Relaxed structures: amorphous Ga30As25S31Se14

A learned potential made each cell by melting and quenching, and DFT then relaxed it at 0 K.

A cell of the glass, with its volume free (As25Ga29S31Se14), relaxed in r2SCAN+rVV10:
99
Lattice="13.4474 0 0 0 13.4474 0 0 0 13.4474" pbc="T T T"
S 11.072 6.946 0.244
Ga 10.838 2.98 0.343
As 6.798 12.827 0.256
As 1.359 0.509 0.65
Se 8.406 11.179 0.829
Ga 2.845 4.065 0.943
Se 5.336 4.559 0.973
S 4.777 11.854 0.952
Ga 10.17 12.754 1.131
Ga 4.347 9.475 1.26
Se 1.21 5.67 1.75
Se 2.036 9.909 1.693
As 12.321 11.746 1.817
As 2.904 1.829 2.087
As 6.749 0.765 2.498
S 6.055 8.716 2.482
As 9.303 1.062 2.68
As 12.741 1.561 2.676
As 10.742 3.11 2.771
As 11.022 10.003 3.047
As 5.487 5.353 3.362
As 12.759 8.208 3.362
As 1.251 2.892 3.659
Se 7.801 4.837 3.74
S 7.077 12.377 3.694
Se 10.885 6.777 3.801
As 4.449 3.392 4.48
S 3.389 12.091 4.522
As 2.922 8.544 4.564
Ga 5.364 8.755 4.623
As 9.664 0.039 4.851
As 12.013 0.982 4.98
As 2.022 6.253 5.07
S 13.111 12.332 5.228
Ga 5.505 12.175 5.309
As 11.306 10.836 5.415
As 13.081 9.135 5.685
S 1.477 1.723 5.763
Ga 6.163 2.407 6.03
Ga 11.455 6.098 5.99
S 8.785 1.789 6.069
Se 12.54 3.979 6.074
Ga 7.546 5.296 6.096
S 6.066 7.079 6.107
S 6.5 10.233 6.061
Ga 3.034 0.092 6.163
As 3.721 4.964 6.294
As 2.006 9.45 6.617
Se 5.308 0.375 7.079
S 9.544 5.468 7.182
Ga 2.006 3.553 7.276
As 1.553 7.123 7.372
S 9.795 9.09 7.371
As 12.583 7.646 7.498
S 6.731 3.827 7.616
Ga 13.255 12.409 7.66
S 11.939 0.814 7.76
Ga 5.944 8.699 7.775
Ga 9.637 0.945 8.113
S 2.077 12.628 8.106
As 13.417 4.414 8.274
Ga 9.342 7.266 8.556
Se 8.671 12.35 8.676
S 3.987 8.95 8.819
S 3.486 2.599 8.896
Ga 10.358 10.676 8.902
S 12.602 10.863 9.086
Ga 12.438 2.454 9.295
S 7.241 7.638 9.367
S 10.087 2.794 9.516
Ga 2.385 0.814 9.699
S 10.578 6.376 10.351
Se 6.996 1.338 10.472
S 5.587 5.251 10.647
S 0.305 1.029 10.653
Ga 4.218 3.531 10.912
Ga 4.387 9.65 10.934
S 4.088 0.012 11.1
S 9.92 9.836 11.122
Ga 7.752 9.013 11.151
S 6.339 10.728 11.212
Ga 8.98 2.118 11.411
S 2.389 10.841 11.446
Se 0.401 7.658 11.584
Ga 11.445 8.172 11.706
As 5.278 1.693 12.09
S 2.308 4.083 12.105
Ga 9.428 5.984 12.305
Ga 0.891 2.271 12.497
S 12.537 3.844 12.483
Se 10.67 0.804 12.645
Ga 5.7 6.265 12.63
Se 4.023 7.987 12.743
S 7.728 7.42 12.904
S 8.808 3.883 12.961
Ga 1.104 9.646 12.987
Ga 3.03 12.522 12.966
Se 12.408 10.705 13.084
Ga 13.223 5.951 13.319

A cell of the glass, with its volume free (As25Ga31S31Se14), relaxed in r2SCAN+rVV10:
101
Lattice="13.589 0 0 0 13.589 0 0 0 13.589" pbc="T T T"
As 2.276 9.119 0.293
As 11.502 2.66 0.834
S 6.367 0.323 1.138
Ga 10.794 8.599 1.174
As 13.519 11.671 1.233
S 9.059 10.006 1.37
Se 10.24 6.194 1.538
Se 9.994 0.831 1.59
As 0.746 3.106 1.612
S 0.581 5.601 1.585
Ga 5.649 11.752 1.624
As 3.13 2.08 1.671
As 0.097 0.373 2.121
S 6.028 7.644 2.228
S 3.584 11.527 2.518
Ga 7.754 1.432 2.555
Se 6.796 3.68 2.608
S 12.581 8.689 2.612
Ga 12.373 6.411 2.777
Ga 7.612 9.037 2.857
Ga 4.391 3.561 3.316
As 2.172 0.588 3.439
Ga 11.674 0.186 3.507
Se 3.353 5.669 3.471
S 6.808 11.067 3.562
As 1.715 3 3.852
Ga 9.51 6.213 3.927
Ga 4.967 7.215 4.162
Se 10.626 11.804 4.165
Ga 4.664 10.861 4.352
Ga 12.367 10.244 4.474
S 0.911 10.9 4.499
S 7.804 0.404 4.647
Ga 7.716 4.827 4.599
S 8.954 8.365 4.604
S 11.276 2.156 4.706
S 11.602 5.617 4.758
S 4.062 8.99 5.501
S 4.566 2.685 5.583
S 6.182 6.104 5.814
Ga 1.668 9.264 5.795
Ga 5.874 0.873 5.856
Ga 9.379 1.609 5.881
Se 0.917 6.99 5.919
S 4.725 12.474 6.072
S 0.96 3.586 6.178
S 8.051 3.38 6.386
Se 11.376 9.185 6.429
Ga 12.712 2.274 6.622
Ga 7.755 7.642 6.555
As 1.906 13.411 6.847
Ga 2.595 2.176 6.929
Ga 12.005 6.814 6.878
S 13.275 0.157 7.098
S 8.268 11.333 7.238
S 9.526 6.546 7.617
S 9.971 0.664 7.795
As 11.808 4.201 7.871
Ga 6.17 11.999 7.855
Ga 9.358 4.333 8.084
S 1.375 9.88 8.068
S 6.217 0.745 8.229
Ga 7.242 9.334 8.22
Ga 1.273 7.554 8.298
Ga 12.637 9.743 8.387
S 3.079 6.409 8.784
Se 3.335 3.16 9.07
S 5.42 10.369 9.138
Ga 8.357 1.304 9.233
S 12.719 7.486 9.168
As 2.721 12.707 9.168
Ga 9.436 11.318 9.259
S 11.676 11.528 9.374
Ga 4.187 0.971 9.728
S 8.294 3.458 9.88
S 8.954 9.17 9.866
As 12.658 3.724 10.112
As 0.664 13.503 10.264
Ga 1.487 3.164 10.713
As 11.163 1.924 10.898
Se 8.569 13.122 10.925
Ga 3.241 6.434 11.021
As 6.116 7.599 11.431
Se 5.465 5.423 11.485
As 2.844 8.791 11.518
As 0.297 11.396 11.501
As 11.638 5.363 11.655
Se 5.207 1.446 11.784
As 1.465 1.203 12.195
S 2.102 4.799 12.231
As 0.54 8.351 12.316
As 8.795 9.628 12.34
Ga 6.47 13.118 12.342
Se 11.17 9.006 12.429
As 10.145 3.54 12.542
As 12.637 1.153 12.748
Se 7.953 7.383 12.779
Ga 0.18 5.973 12.885
As 12.026 12.271 12.872
Se 5.766 10.953 12.963
As 1.934 11.575 13.393

A cell of the glass, with its volume free (As25Ga29S31Se14), relaxed in r2SCAN+rVV10:
99
Lattice="13.4018 0 0 0 13.4018 0 0 0 13.4018" pbc="T T T"
As 2.771 0.402 0.029
As 2.876 3.982 0.003
S 6.218 8.406 0.042
S 7.511 0.211 0.072
Ga 12.747 11.074 0.197
Ga 9.789 0.463 0.255
S 12.129 8.874 0.508
Ga 7.766 6.729 0.67
As 1.259 2.218 0.77
Se 0.077 5.315 0.769
Se 6.883 4.527 0.898
S 8.921 10.4 0.993
Se 3.27 10.38 1.628
Ga 5.021 8.688 1.981
S 13.356 11.93 2.249
S 4.229 6.584 2.292
Se 9.867 0.301 2.673
Se 8.704 7.461 2.814
S 11.914 2.932 2.987
Ga 5.997 5.023 3.006
Ga 12.865 4.953 3.09
Ga 8.317 10.041 3.167
As 6.159 0.775 3.405
Ga 1.566 10.597 3.501
S 1.121 8.235 3.635
Ga 11.397 12.121 3.599
S 6.047 9.59 3.88
As 4.491 12.45 3.942
Ga 2.794 6.683 4.035
Se 10.658 9.846 3.953
As 7.892 12.567 4.109
S 4.622 3.736 4.182
S 1.522 4.73 4.161
S 11.607 6.512 4.247
As 7.685 6.185 4.52
As 2.759 0.538 4.843
Ga 11.714 2.218 5.06
Ga 13.201 7.715 5.46
Ga 6.153 7.878 5.473
S 11.881 13.326 5.504
As 1.504 11.898 5.577
As 6.34 1.742 5.677
Ga 9.948 5.676 5.656
S 4.012 7.002 5.95
As 8.054 0.09 6.225
Se 9.787 3.322 6.227
Ga 4.61 4.745 6.22
As 5.217 11.871 6.268
Ga 1.142 4.39 6.433
Ga 10.697 9.413 6.469
As 3.252 10.404 6.489
S 12.9 9.532 6.694
As 4.298 0.719 6.819
S 13.286 2.497 6.766
S 0.548 6.449 7.247
S 9.279 10.951 7.16
S 10.155 7.185 7.404
S 3.013 3.843 7.502
S 6.619 8.772 7.473
Ga 10.899 12.479 7.531
Se 6.607 4.733 7.688
Ga 11.379 2.909 8.078
Ga 12.054 6.457 8.63
Ga 6.657 6.954 8.752
As 2.571 10.544 8.851
S 12.408 11.592 8.947
Se 10.145 0.991 8.978
As 6.537 11.542 9.235
S 2.545 12.752 9.152
S 11.946 4.434 9.584
S 6.015 0.277 9.728
Ga 5.565 4.005 9.913
As 4.773 9.935 9.922
As 3.571 2.586 10.147
As 9.208 9.154 10.245
As 2.74 6.581 10.38
S 8.182 7.118 10.432
Ga 11.798 13.188 10.356
Se 0.206 1.302 10.65
Se 12.534 7.853 10.617
Se 5.102 6.348 10.689
S 7.393 3.248 11.007
As 1.998 4.286 11.067
As 8.067 11.127 11.102
Ga 9.551 4.762 11.195
Ga 1.907 12.946 11.315
Ga 6.58 1.253 11.708
S 4.324 11.056 11.814
S 0.813 10.89 11.868
Ga 10.517 8.383 12.182
As 12.967 2.899 12.39
Se 10.923 12.117 12.398
As 4.279 2.059 12.468
S 2.434 7.531 12.559
Ga 2.665 9.843 12.73
Ga 0.082 7.299 12.842
Se 10.635 2.602 12.999
S 9.858 6.466 13.206
As 6.971 10.836 13.359

A cell of the glass, with its volume free (As25Ga31S31Se14), relaxed in r2SCAN+rVV10:
101
Lattice="13.4853 0 0 0 13.4853 0 0 0 13.4853" pbc="T T T"
As 6.795 2.113 0.403
As 7.923 5.783 0.47
As 9.249 1.894 0.614
S 11.699 5.162 0.763
As 5.019 12.498 0.872
S 12.675 9.649 1.053
Se 13.33 0.331 1.168
Ga 2.248 7.312 1.215
Ga 10.417 9.255 1.221
Ga 9.751 4.223 1.297
As 7.702 11.996 1.317
As 5.978 10.212 1.452
Ga 2.112 0.939 1.556
Se 2.465 5.026 1.717
S 9.85 11.363 1.951
S 3.121 12.336 2.077
As 7.359 7.37 2.321
Se 2.2 9.2 2.685
As 9.818 7.463 2.777
As 8.904 0.872 2.868
S 6.171 3.801 3.226
Ga 13.256 9.458 3.325
As 11.244 1.094 3.548
Se 2.299 2.346 3.512
S 9.669 4.463 3.674
As 11.784 3.517 3.828
Ga 8.122 2.781 3.98
S 12.723 7.351 3.989
S 5.704 0.336 4.126
Ga 4.549 2.37 4.172
Ga 6.449 5.961 4.154
Ga 10.263 10.815 4.278
Ga 4.057 12.161 4.27
As 12.6 11.583 4.412
S 4.201 6.515 4.474
S 5.231 10.279 4.604
Ga 3.592 8.762 4.664
As 9.411 8.603 4.903
As 0.059 1.111 5.717
As 11.281 2.148 5.788
S 2.577 12.833 5.757
As 11.672 7.981 5.897
Se 8.469 11.832 5.91
Ga 6.892 0.18 6.119
S 1.284 4.931 6.072
S 8.091 2.17 6.218
Ga 3.458 5.202 6.262
S 4.489 3.129 6.375
Se 7.572 5.734 6.398
S 11.073 5.943 6.631
S 2.228 8.858 6.556
As 12.686 11.085 6.854
Ga 1.623 11.158 6.889
Ga 0.808 2.949 7.073
Ga 6.614 3.629 7.121
As 12.608 13.442 7.68
S 5.922 9.113 7.785
Ga 6.384 6.979 8.118
Ga 3.836 8.356 8.109
Se 5.653 13.224 8.084
Ga 9.147 12.054 8.195
S 4.234 6.065 8.276
Ga 12.222 5.507 8.492
S 12.608 3.29 8.705
Se 2.341 2.017 8.876
S 0.883 6.173 9.137
S 2.323 11.895 9.069
S 9.337 0.514 9.213
S 9.502 10.115 9.181
S 6.455 3.207 9.368
As 0.856 0.154 9.542
Ga 7.147 0.972 9.458
Se 12.936 9.504 9.788
Ga 1.082 3.922 10.046
Se 7.917 6.607 10.025
S 3.238 8.753 10.299
Se 11.186 6.288 10.615
Ga 1.532 10.35 10.626
Ga 13.267 7.373 10.784
Ga 10.884 10.484 10.938
Ga 7.81 4.314 10.968
As 6.078 10.993 11.055
S 3.223 4.657 11.159
Se 9.829 3.069 11.256
Ga 2.914 6.854 11.608
As 6.58 0.571 11.887
S 11.642 12.307 11.928
S 0.173 3.254 12.028
As 4.417 12.695 11.952
Ga 11.619 4.424 12.146
As 8.014 12.077 12.237
Ga 7.965 7.656 12.256
S 9.884 8.941 12.485
S 0.92 7.053 12.72
As 6.023 9.187 12.726
Se 1.938 10.923 12.82
As 6.23 4.343 12.89
Ga 2.225 3.837 13.117
S 3.273 1.831 13.314
Se 4.456 7.356 13.451
Ga 13.245 11.765 13.464

A cell of the glass, with its volume free (As25Ga29S31Se14), relaxed in r2SCAN+rVV10:
99
Lattice="13.4926 0 0 0 13.4926 0 0 0 13.4926" pbc="T T T"
Ga 10.152 2.201 0.033
S 9.21 8.188 0.343
Ga 1.404 10.122 0.474
S 8.394 0.864 0.7
S 5.901 3.343 1.171
S 5.331 7.453 1.215
S 6.344 10.623 1.168
Se 2.166 2.223 1.339
As 1.079 12.348 1.449
Ga 3.264 6.62 1.647
S 11.601 2.059 1.835
Ga 5.017 12.47 1.754
S 9.811 11.643 1.95
Ga 13.253 7.102 2.023
Ga 11.741 10.361 1.96
S 1.711 8.312 2.108
S 9.643 4.99 2.304
Ga 9.7 7.215 2.272
Ga 4.2 2.768 2.518
Ga 6.11 8.967 2.778
As 2.952 11.807 2.834
Se 0.244 4.944 2.863
Ga 11.093 13.437 2.959
S 11.641 8.29 3.11
Ga 11.4 3.992 3.227
S 3.801 5.144 3.321
As 13.022 11.941 3.323
Se 6.265 13.476 3.49
S 8.094 8.294 3.642
As 2.49 0.133 4.372
S 9.611 0.426 4.545
As 4.638 1.38 4.547
S 4.64 9.436 4.478
Ga 1.941 4.998 4.671
S 11.717 3.727 5.388
Ga 10.822 1.745 5.835
S 1.769 3.046 5.757
Ga 7.825 7.458 5.801
As 0.858 10.432 5.828
S 5.909 6.212 6.069
S 9.72 6.373 6.099
Ga 4.244 7.791 6.105
S 2.139 6.745 6.204
As 2.801 11.912 6.162
S 7.664 9.66 6.527
Ga 5.447 10.621 6.493
As 12.298 11.703 6.523
As 12.945 0.54 6.57
As 5.976 12.924 7.281
Se 9.083 2.352 7.51
As 4.992 3.049 7.544
Ga 9.542 4.761 7.639
S 12.436 8.535 7.571
S 4.219 9.237 7.815
As 2.522 3.194 7.878
As 1.104 9.189 7.984
Ga 5.829 5.2 8.238
As 2.168 13.108 8.16
Ga 2.423 5.614 8.293
As 8.168 12.428 8.439
S 11.61 4.82 8.638
As 8.195 9.972 8.698
As 12.519 0.675 8.971
As 12.16 11.691 9.02
S 7.922 5.561 9.157
Ga 12.026 7.078 9.242
As 4.444 12.922 9.251
As 1.042 11.243 9.448
As 10.194 1.397 9.557
Se 4.25 6.49 9.628
Ga 5.015 1.854 9.653
As 6.082 10.308 10.01
Se 0.657 6.139 10.117
Ga 11.279 3.418 10.465
S 10.421 7.736 10.608
As 7.424 12.243 10.833
Se 7.141 2.021 10.923
Ga 7.726 4.355 11.141
S 3.54 2.879 11.151
S 6.474 8.637 11.429
Se 13.44 3.228 11.499
Ga 4.411 4.974 11.583
S 1.544 0.075 11.738
Se 9.2 10.919 11.704
Se 11.254 0.425 12.138
As 1.121 7.284 12.222
Se 9.893 4.314 12.317
Se 3.068 9.882 12.274
S 6.375 5.558 12.405
Ga 11.119 8.017 12.696
As 0.003 1.284 12.888
Ga 3.096 1.29 12.881
Se 2.474 5.45 13.141
Se 12.515 10.064 13.135
S 4.955 13.411 13.069
Ga 5.171 9.222 13.167
Ga 6.424 1.684 13.284
S 12.687 6.39 13.347
Ga 9.56 12.494 13.368

A cell of the glass, with its volume free (As25Ga31S31Se14), relaxed in r2SCAN+rVV10:
101
Lattice="13.4943 0 0 0 13.4943 0 0 0 13.4943" pbc="T T T"
Ga 12.163 1.15 0.043
Ga 2.356 8.048 0.034
Ga 8.579 1.381 0.141
S 4.984 4.868 0.243
S 6.458 10.054 0.273
S 0.253 2.693 0.45
Se 0.151 8.792 0.794
As 8.463 5.985 0.889
S 10.419 2.116 1.059
S 3.172 11.921 1.119
S 12.444 12.585 1.197
As 6.495 1.344 1.519
As 3.242 2.643 2
Se 3.615 7.969 1.983
As 5.495 3.562 2.054
S 8.498 12.268 2.385
Se 2.406 4.819 2.529
As 6.883 7.057 2.517
Ga 7.057 10.552 2.484
As 8.721 4.15 2.553
Ga 3.342 10.241 2.6
S 8.423 8.735 2.952
As 10.697 5.459 3.28
Ga 13.192 12.316 3.445
Se 12.352 3.694 3.578
As 5.857 0.421 3.652
As 3.418 0.998 3.778
Se 13.379 7.168 3.796
S 5.233 10.652 3.949
Se 1.621 10.926 4.213
Ga 0.795 5.048 4.339
As 7.422 5.415 4.321
Ga 9.664 12.343 4.297
S 0.318 0.755 4.384
S 11.556 11.111 4.396
S 9.815 1.121 4.879
Ga 12.014 1.853 5.115
As 6.509 2.323 5.188
Ga 0.876 8.795 5.154
Ga 8.265 8.875 5.303
As 4.043 2.905 5.383
As 9.653 5.644 5.479
S 3.045 7.988 5.628
S 10.273 7.854 5.741
Ga 4.97 9.335 5.957
Se 8.622 11.088 6.145
S 6.577 7.8 6.192
S 1.601 4.385 6.322
Ga 3.077 6.007 6.873
As 6.044 0.898 7.139
As 3.611 1.131 7.077
S 5.124 5.127 7.115
Ga 9.711 1.66 7.203
As 13.043 9.384 7.245
S 12.446 5.781 7.329
As 11.809 11.546 7.373
S 12.009 2.044 7.455
Ga 6.861 12.022 7.534
Se 4.807 10.873 7.791
Ga 11.339 7.629 7.914
As 0.546 12.575 7.856
As 8.397 3.613 8.007
As 1.63 10.357 8.185
Ga 11.806 4.125 8.67
As 8.668 13.476 8.689
As 2.613 2.434 8.92
S 2.921 6.848 9.079
As 7.058 1.795 9.177
Ga 4.948 5.476 9.371
S 9.922 7.493 9.593
S 9.85 3.863 9.743
S 11.35 11.125 9.757
As 4.488 3.311 10.226
Ga 0.293 13.176 10.205
S 0.119 4.115 10.273
Ga 1.19 6.138 10.331
S 7.649 10.23 10.274
Ga 9.769 9.546 10.399
Se 2.515 0.564 10.462
Ga 1.398 9.786 10.533
Ga 10.151 13.003 10.537
S 13.341 8 10.592
Se 6.696 6.379 10.723
Se 11.953 1.06 11.073
S 5.439 12.645 11.641
Se 3.508 9.128 11.674
S 0.783 11.567 11.843
Ga 7.368 11.454 12.106
S 7.285 2.58 12.155
Ga 3.413 3.872 12.294
Ga 13.266 4.398 12.599
Ga 7.03 4.964 12.608
S 1.853 5.767 12.564
Ga 12.173 7.743 12.612
S 9.167 12.758 12.646
Ga 5.278 1.197 12.842
Se 10.594 9.583 12.794
Ga 4.428 11.027 13.039
Se 11.35 5.618 13.097
As 2.85 1.671 13.156
Ga 12.696 10.803 13.286
